Relaxed point defects in HfO2 (Pca21)

Each is one defect in a periodic cell, named by the atoms that it adds and removes. Nearby atoms may have rearranged, and its site needn't be the most stable one. Unless it was free, the lattice is the bulk crystal's, which may come from another functional.

N in place of one O atom (Hf64NO127, charge +3), loosely relaxed in r2SCAN:
192
Lattice="0 10.0611 10.1195 0 10.0611 -10.1195 -10.4936 10.0611 0" pbc="T T T"
O -1.208 10.183 -8.86
O -3.852 14.893 -8.842
O -6.453 15.281 -8.844
O -1.735 12.776 -8.409
O -7.171 17.969 -8.28
Hf -2.838 11.108 -7.551
Hf -5.419 13.91 -7.569
Hf -8.031 16.257 -7.583
Hf -0.179 8.859 -7.549
O -1.407 10.238 -6.315
O -4.027 14.903 -6.321
O -6.654 15.268 -6.323
O -9.26 19.941 -6.325
O -0.71 12.928 -5.867
O -8.654 22.365 -5.943
O -0.703 7.885 -5.776
O -3.32 12.231 -5.813
O -5.946 12.913 -5.771
O -8.575 17.259 -5.776
O -3.342 17.283 -5.789
O -5.948 17.927 -5.761
Hf -7.683 13.91 -5.057
Hf -10.311 16.271 -5.071
Hf -10.325 21.304 -5.06
Hf -2.45 8.867 -5.029
Hf -5.069 11.237 -5.041
Hf -2.458 13.902 -5.035
Hf -5.068 16.252 -5.038
Hf -7.689 18.904 -5.009
O -1.196 5.242 -3.811
O -3.825 9.878 -3.794
O -1.192 10.241 -3.796
O -6.449 10.259 -3.778
O -9.087 14.891 -3.79
O -3.825 14.893 -3.789
O -6.458 15.271 -3.784
O -1.193 15.262 -3.795
O -9.07 19.947 -3.801
O -3.826 19.926 -3.786
O -6.437 20.294 -3.777
O -9.052 24.977 -3.772
O -4.531 12.238 -3.251
O -1.895 12.892 -3.28
O -9.774 17.26 -3.251
O -1.904 17.926 -3.261
O -9.752 22.32 -3.309
O -7.143 22.955 -3.28
O -1.908 7.888 -3.243
O -7.177 12.912 -3.236
O -4.534 17.255 -3.239
O -7.157 17.94 -3.22
Hf -0.116 3.941 -2.612
Hf -2.798 6.225 -2.527
Hf -5.414 8.897 -2.524
Hf -0.157 8.887 -2.523
Hf -8.032 11.233 -2.508
Hf -2.785 11.229 -2.515
Hf -5.425 13.908 -2.51
Hf -0.155 13.915 -2.521
Hf -2.796 16.247 -2.52
Hf -8.033 16.267 -2.502
Hf -5.398 18.939 -2.505
Hf -8.028 21.284 -2.52
O -1.42 5.132 -1.29
O -4.029 9.86 -1.259
O -1.406 10.232 -1.266
O -4.046 14.892 -1.261
O -6.676 15.263 -1.252
O -1.411 15.272 -1.265
O -9.275 19.929 -1.266
O -4.012 19.949 -1.254
O -6.643 20.309 -1.256
O -9.282 24.959 -1.254
O -6.653 10.254 -1.237
O -9.307 14.883 -1.245
O -3.321 7.177 -0.697
O -5.959 7.892 -0.713
O -0.713 7.857 -0.726
O -8.667 12.194 -0.672
O -3.337 12.231 -0.716
O -5.991 12.897 -0.71
O -0.709 12.901 -0.735
O -3.335 17.243 -0.713
O -8.58 17.251 -0.697
O -5.948 17.939 -0.707
O -0.701 17.957 -0.721
O -8.57 22.297 -0.734
O -3.292 22.322 -0.736
O -5.938 22.97 -0.721
O -8.543 27.293 -0.676
O -0.686 2.857 -0.31
Hf -10.334 10.989 -0.113
Hf -2.594 3.957 -0.049
Hf -5.105 6.214 0.002
Hf -7.667 8.865 0.025
Hf -2.445 8.887 0.009
Hf -5.062 11.226 0.01
Hf -7.718 13.887 0.006
Hf -2.443 13.913 0.01
Hf -5.087 16.241 0.016
Hf -10.319 16.275 0.024
Hf -2.458 18.896 0.012
Hf -7.688 18.953 0.001
Hf -10.314 21.296 0.009
Hf -5.061 21.294 0.01
Hf -7.699 23.968 0.018
Hf -10.313 26.32 0.006
N -0.402 2.661 1.098
O -1.288 5.251 1.268
O -3.813 9.87 1.273
O -9.083 10.072 1.287
O -6.41 10.218 1.301
O -1.196 10.248 1.261
O -9.091 14.893 1.312
O -3.837 14.886 1.269
O -6.473 15.241 1.273
O -1.198 15.273 1.269
O -9.068 19.926 1.269
O -3.844 19.893 1.272
O -6.439 20.315 1.271
O -9.074 24.968 1.276
O -4.551 7.194 1.8
O -1.919 7.91 1.834
O -4.566 12.228 1.826
O -7.28 12.872 1.797
O -1.912 12.915 1.82
O -9.805 17.24 1.837
O -4.554 17.238 1.823
O -1.925 17.925 1.826
O -7.166 17.951 1.808
O -9.771 22.299 1.811
O -4.428 22.326 1.793
O -7.128 22.963 1.813
O -9.764 27.365 1.796
Hf -2.827 6.25 2.537
Hf -0.162 8.903 2.542
Hf -2.789 11.237 2.537
Hf -5.431 13.908 2.543
Hf -0.167 13.913 2.545
Hf -2.804 16.241 2.539
Hf -5.433 18.921 2.537
Hf -8.039 21.29 2.545
Hf -5.38 8.859 2.56
Hf -7.878 11.143 2.626
Hf -8.021 16.29 2.554
Hf -0.175 4.128 2.661
O -1.427 5.275 3.811
O -4.027 9.879 3.806
O -6.62 10.208 3.845
O -1.406 10.263 3.79
O -4.056 14.881 3.802
O -6.671 15.26 3.806
O -1.422 15.269 3.797
O -9.281 19.949 3.798
O -4.03 19.916 3.797
O -6.648 20.31 3.805
O -9.279 24.971 3.797
O -9.271 14.987 3.858
O -5.999 12.862 4.307
O -5.952 17.939 4.341
O -0.695 7.917 4.369
O -3.32 12.234 4.365
O -0.696 12.934 4.385
O -3.322 17.248 4.357
O -8.568 17.3 4.352
O -8.575 22.299 4.358
Hf -2.45 8.899 5.058
Hf -5.051 11.231 5.088
Hf -7.701 13.918 5.075
Hf -2.449 13.918 5.079
Hf -10.305 16.335 5.136
Hf -5.07 16.265 5.072
Hf -7.687 18.964 5.077
Hf -10.319 21.298 5.073
O -1.22 10.255 6.317
O -3.817 14.907 6.339
O -6.443 15.265 6.328
O -9.08 19.955 6.325
O -4.514 12.242 6.862
O -9.761 17.265 6.904
O -4.532 17.269 6.882
O -7.153 17.951 6.881
O -9.812 22.286 6.95
O -1.875 12.944 6.963
Hf -0.187 8.864 7.551
Hf -2.8 11.241 7.577
Hf -5.428 13.905 7.586
Hf -8.013 16.263 7.62
O -1.39 10.247 8.828
O -9.219 19.797 8.827
O -4.06 14.914 8.855
O -6.653 15.262 8.862

One interstitial H atom (HHf16O32, net moment 1 μB), relaxed in r2SCAN with the lattice free:
49
Lattice="5.25 5.0357 5.0646 -5.2521 5.0476 5.0549 0.0074 10.0821 20.2403" pbc="T T T"
O -0.711 2.885 4.352
Hf -2.471 3.87 5.064
Hf 2.777 3.871 5.075
O 1.381 4.89 6.334
O 4.017 5.235 6.34
O -1.232 5.257 6.324
Hf -2.819 6.218 7.598
Hf 2.464 6.191 7.623
H 0.193 6.499 7.933
O -1.465 5.191 8.868
O -3.336 7.216 9.422
O 1.934 7.191 9.423
O -0.722 7.959 9.449
Hf 0.156 6.199 10.064
O 1.394 9.887 11.396
O 0.683 7.216 11.921
O 3.317 7.918 11.94
O -1.958 7.935 11.956
Hf -0.179 8.902 12.645
Hf 5.062 8.914 12.67
O -3.983 9.777 13.944
O 1.188 9.892 13.926
O -1.408 10.284 13.924
O -0.719 7.904 14.455
Hf -2.46 8.892 15.189
Hf 0.157 11.276 15.181
O -1.243 10.297 16.447
O 4.009 10.277 16.443
O 1.382 9.91 16.457
O 0.684 12.268 17.018
Hf -0.212 8.984 17.73
Hf -2.83 11.275 17.688
Hf 2.445 11.266 17.716
O -1.429 10.303 18.977
O -3.353 12.259 19.499
O -0.716 12.953 19.55
O 1.934 12.211 19.57
Hf 0.163 11.267 20.254
Hf -2.495 13.936 20.26
O 1.384 14.928 21.505
O 0.691 12.25 22.076
O -1.94 12.942 22.07
O 3.322 12.958 22.098
Hf -0.186 13.958 22.753
O -4.045 14.932 24.041
O 1.206 14.921 24.03
O -1.417 15.315 24.026
Hf 0.149 16.284 25.26
O 0.714 17.392 27.033

One interstitial F atom (FHf24O48, net moment 1 μB), relaxed in r2SCAN with the lattice free:
73
Lattice="-10.5309 -5.1768 -0.8511 -5.6599 -10.388 -5.523 -4.8437 -10.3783 4.6567" pbc="T T T"
Hf -8.024 -11.873 -5.422
O -14.655 -15.589 -5.063
O -9.382 -10.408 -4.615
O -6.739 -10.343 -4.388
O -12.206 -12.974 -4.34
O -9.575 -12.91 -4.147
O -6.947 -12.994 -3.973
Hf -16.191 -16.614 -3.759
O -4.302 -7.693 -3.704
Hf -13.565 -14.439 -3.59
Hf -10.913 -16.622 -3.366
Hf -10.915 -11.438 -3.357
Hf -8.284 -14.458 -3.181
Hf -8.268 -9.271 -3.126
O -18.003 -21.131 -2.896
O -15.463 -14.963 -2.773
O -15.304 -20.346 -2.661
O -12.785 -15.995 -2.507
O -12.766 -10.79 -2.478
O -18.95 -23.749 -2.255
O -16.805 -18.176 -2.307
O -10.128 -15.086 -2.271
O -10.107 -9.929 -2.235
O -7.446 -10.786 -1.989
O -4.866 -4.706 -1.855
O -13.674 -13.396 -1.825
O -13.442 -18.829 -1.733
O -11.027 -17.644 -1.604
F -15.097 -17.135 -1.644
O -11.063 -12.51 -1.613
O -11.027 -7.305 -1.627
O -8.49 -13.319 -1.465
O -8.401 -8.206 -1.368
Hf -18.147 -22.229 -1.16
O -5.775 -7.268 -1.167
Hf -15.442 -19.245 -0.951
O -3.152 -3.022 -0.986
Hf -12.941 -17.07 -0.774
Hf -12.897 -11.858 -0.725
Hf -10.268 -19.204 -0.524
Hf -10.29 -14.048 -0.509
Hf -10.257 -8.822 -0.508
Hf -7.633 -6.66 -0.281
O -16.839 -20.67 -0.181
Hf -7.686 -11.854 -0.247
Hf -4.995 -8.828 -0.105
Hf -5.007 -3.644 -0.101
O -14.226 -15.542 0.077
O -11.621 -15.505 0.234
O -11.617 -10.301 0.246
O -8.962 -15.561 0.435
O -9.003 -10.387 0.469
O -14.386 -18.132 0.594
O -6.344 -10.317 0.632
O -6.355 -5.102 0.668
O -11.78 -18.178 0.756
O -11.797 -12.982 0.762
O -3.716 -5.192 0.88
O -9.162 -12.905 0.959
O -9.17 -7.718 1.025
O -6.489 -12.971 1.118
O -6.52 -7.797 1.188
Hf -15.743 -16.627 1.28
O -3.896 -7.696 1.391
Hf -13.152 -14.449 1.53
Hf -10.518 -16.624 1.717
Hf -10.522 -11.416 1.734
Hf -7.856 -14.464 1.931
Hf -7.833 -9.29 1.955
O -15.019 -15.066 2.411
O -12.359 -15.976 2.621
O -7.074 -10.894 2.967
O -10.656 -12.502 3.463

One interstitial C atom (CHf24O48), relaxed in r2SCAN with the lattice free:
73
Lattice="-10.5809 -5.2111 0.8715 -4.893 -10.373 -4.658 -5.7182 -10.4068 5.5794" pbc="T T T"
O -5.557 -10.815 -3.485
O -4.5 -8.267 -2.895
O -13.548 -15.384 -2.819
C -11.485 -14.653 -2.682
O -7.162 -12.61 -2.686
O -9.77 -13.33 -2.483
O -12.587 -12.384 -2.153
Hf -5.292 -6.753 -1.78
Hf -8.003 -14.077 -1.557
Hf -7.993 -8.918 -1.586
Hf -10.671 -11.897 -1.331
Hf -10.649 -17.21 -1.151
Hf -13.181 -14.141 -1.194
O -3.977 -5.248 -1.066
Hf -15.932 -17.115 -0.878
O -6.651 -10.358 -0.789
O -9.301 -10.444 -0.577
O -9.31 -15.676 -0.537
O -11.929 -10.348 -0.351
O -6.429 -7.841 -0.253
O -11.957 -15.652 -0.228
O -14.584 -15.655 -0.093
O -9.098 -12.97 -0.072
O -9.094 -7.796 -0.095
O -17.238 -20.73 0.095
O -11.72 -13.059 0.147
O -11.73 -7.845 0.12
O -11.767 -18.291 0.223
O -14.392 -18.175 0.386
O -14.38 -12.982 0.387
Hf -5.098 -4.024 0.397
Hf -5.069 -9.306 0.489
O -17.031 -18.224 0.595
Hf -7.781 -6.399 0.628
Hf -7.754 -11.49 0.693
O -19.678 -23.418 0.898
Hf -10.404 -14.526 0.941
Hf -10.402 -9.328 0.908
Hf -10.422 -19.777 0.976
Hf -13.064 -11.5 1.109
Hf -13.057 -21.893 1.163
Hf -13.06 -16.701 1.205
Hf -15.701 -19.723 1.356
O -3.337 -4.828 1.38
Hf -18.334 -21.874 1.617
O -5.93 -10.798 1.608
O -8.542 -15.098 1.79
O -8.587 -10.006 1.817
O -5.976 -5.485 1.862
O -11.241 -10.797 2.026
O -11.186 -16.045 2.092
O -4.905 -8.175 2.24
O -13.884 -20.403 2.276
O -13.86 -15.211 2.315
O -7.605 -12.566 2.441
O -7.512 -7.447 2.42
O -16.508 -21.225 2.484
O -10.202 -8.208 2.631
O -10.247 -13.424 2.664
O -12.881 -12.612 2.833
O -12.868 -17.818 2.93
O -15.535 -18.629 3.095
Hf -8.412 -8.911 3.545
Hf -8.414 -14.091 3.556
Hf -11.069 -11.899 3.732
Hf -13.678 -14.089 4.017
Hf -16.369 -17.129 4.19
O -7.068 -10.397 4.337
O -9.704 -10.45 4.53
O -12.345 -15.612 4.842
O -14.998 -15.683 4.979
O -9.519 -12.964 5.041
O -12.16 -12.981 5.178
